Relaxed structures: Fm-3m RbF(100) on R-3m LaCuO2(01-12)

3 cells of RbF(100) on 2 of LaCuO2(01-12), with [011] along [2-1-10]; the film is strained by +2.1% and −3.0% in the plane and +0.4% along its normal. The learned potential PET-MAD placed the film on the substrate, for up to three pairs of terminations. DFT then relaxed up to 6 Å on each side of the interface, with the rest of the substrate held and the rest of the film rigid, and the same atoms of each slab alone.

The interface (12 Cu, 21 F, 12 La, 24 O and 21 Rb atoms), relaxed in r2SCAN+rVV10:
90
Lattice="3.8319 0 0 0 12.1079 0 0 0 50.4" pbc="T T F"
O 0.004 4.649 7.319
O 0.004 10.703 7.319
La 1.919 5.849 7.803
La 1.919 11.903 7.803
Cu 0.006 2.964 7.894
Cu 0.006 9.018 7.894
O 0.005 1.242 8.398
O 0.005 7.296 8.398
O 1.921 5.856 10.153
O 1.921 11.91 10.153
La 0 1.182 10.797
Cu 1.92 4.185 10.822
La 0 7.236 10.797
Cu 1.92 10.239 10.822
O 1.917 2.508 11.467
O 1.917 8.562 11.467
O 0 1.064 13.231
O 0 7.118 13.231
La 1.916 2.416 13.888
Cu 0 5.443 13.888
La 1.916 8.47 13.888
Cu 0 11.497 13.888
O 0 3.768 14.546
O 0 9.822 14.546
O 1.916 2.276 16.32
O 1.916 8.33 16.32
Cu 1.916 0.602 16.977
La 0 3.628 16.977
Cu 1.916 6.655 16.977
La 0 9.682 16.977
O 1.916 4.981 17.635
O 1.916 11.034 17.635
O 3.831 3.517 19.41
O 3.831 9.582 19.428
La 1.915 4.916 20.032
Cu 3.831 1.872 20.132
Cu 3.831 7.923 20.112
La 1.915 10.92 20.091
O 3.831 6.248 20.749
O 3.83 0.178 20.761
O 1.915 4.705 22.413
O 1.915 10.72 22.568
Cu 1.915 2.959 22.738
Cu 1.914 8.983 23.027
La 3.828 0.079 23.144
La 3.829 6.03 23.143
O 1.913 1.342 23.471
O 1.914 7.31 23.655
F 3.828 4.901 25.522
F 3.829 0.405 25.808
Rb 1.911 2.668 25.883
Rb 1.913 10.503 26.124
Rb 1.912 6.812 26.358
F 3.829 8.697 26.571
Rb 3.823 0.618 28.874
F 1.908 2.663 28.856
Rb 3.825 4.645 29.002
F 1.907 10.77 29.037
F 1.908 6.602 29.128
Rb 3.822 8.721 29.16
F 3.829 0.631 31.844
Rb 1.913 2.649 31.844
F 3.829 4.667 31.844
Rb 1.913 6.685 31.844
F 3.829 8.703 31.844
Rb 1.913 10.721 31.844
Rb 3.829 0.631 34.65
F 1.913 2.649 34.65
Rb 3.829 4.667 34.65
F 1.913 6.685 34.65
Rb 3.829 8.703 34.65
F 1.913 10.721 34.65
F 3.829 0.631 37.455
Rb 1.913 2.649 37.455
F 3.829 4.667 37.455
Rb 1.913 6.685 37.455
F 3.829 8.703 37.455
Rb 1.913 10.721 37.455
Rb 0.005 0.638 40.257
F 1.916 2.654 40.29
Rb 0.005 4.674 40.257
F 1.916 6.69 40.29
Rb 0.005 8.71 40.257
F 1.916 10.726 40.29
F 3.828 0.63 43.014
F 3.828 4.666 43.014
F 3.828 8.702 43.014
Rb 1.913 2.649 43.071
Rb 1.913 6.685 43.071
Rb 1.913 10.721 43.071

The strained slab of Fm-3m RbF(100) alone (21 F and 21 Rb atoms), relaxed in r2SCAN+rVV10:
42
Lattice="3.8319 0 0 0 12.1079 0 0 0 30.24" pbc="T T F"
Rb 1.914 2.662 6.697
Rb 1.914 6.697 6.697
Rb 1.914 10.733 6.697
F 3.829 0.643 6.755
F 3.829 4.679 6.755
F 3.829 8.715 6.755
Rb 3.83 0.643 9.516
F 1.913 2.662 9.485
Rb 3.83 4.679 9.516
F 1.913 6.698 9.485
Rb 3.83 8.715 9.516
F 1.913 10.734 9.485
F 3.83 0.643 12.316
Rb 1.914 2.661 12.316
F 3.83 4.679 12.316
Rb 1.914 6.697 12.316
F 3.83 8.714 12.316
Rb 1.914 10.732 12.316
Rb 3.83 0.643 15.121
F 1.914 2.661 15.121
Rb 3.83 4.679 15.121
F 1.914 6.697 15.121
Rb 3.83 8.714 15.121
F 1.914 10.732 15.121
F 3.83 0.643 17.927
Rb 1.914 2.661 17.927
F 3.83 4.679 17.927
Rb 1.914 6.697 17.927
F 3.83 8.714 17.927
Rb 1.914 10.732 17.927
Rb 0.007 0.65 20.728
Rb 0.007 4.686 20.728
Rb 0.007 8.722 20.728
F 1.917 2.666 20.761
F 1.917 6.702 20.761
F 1.917 10.738 20.761
F 3.83 0.642 23.486
Rb 1.914 2.661 23.543
F 3.83 4.678 23.486
Rb 1.914 6.697 23.543
F 3.83 8.713 23.486
Rb 1.914 10.733 23.543
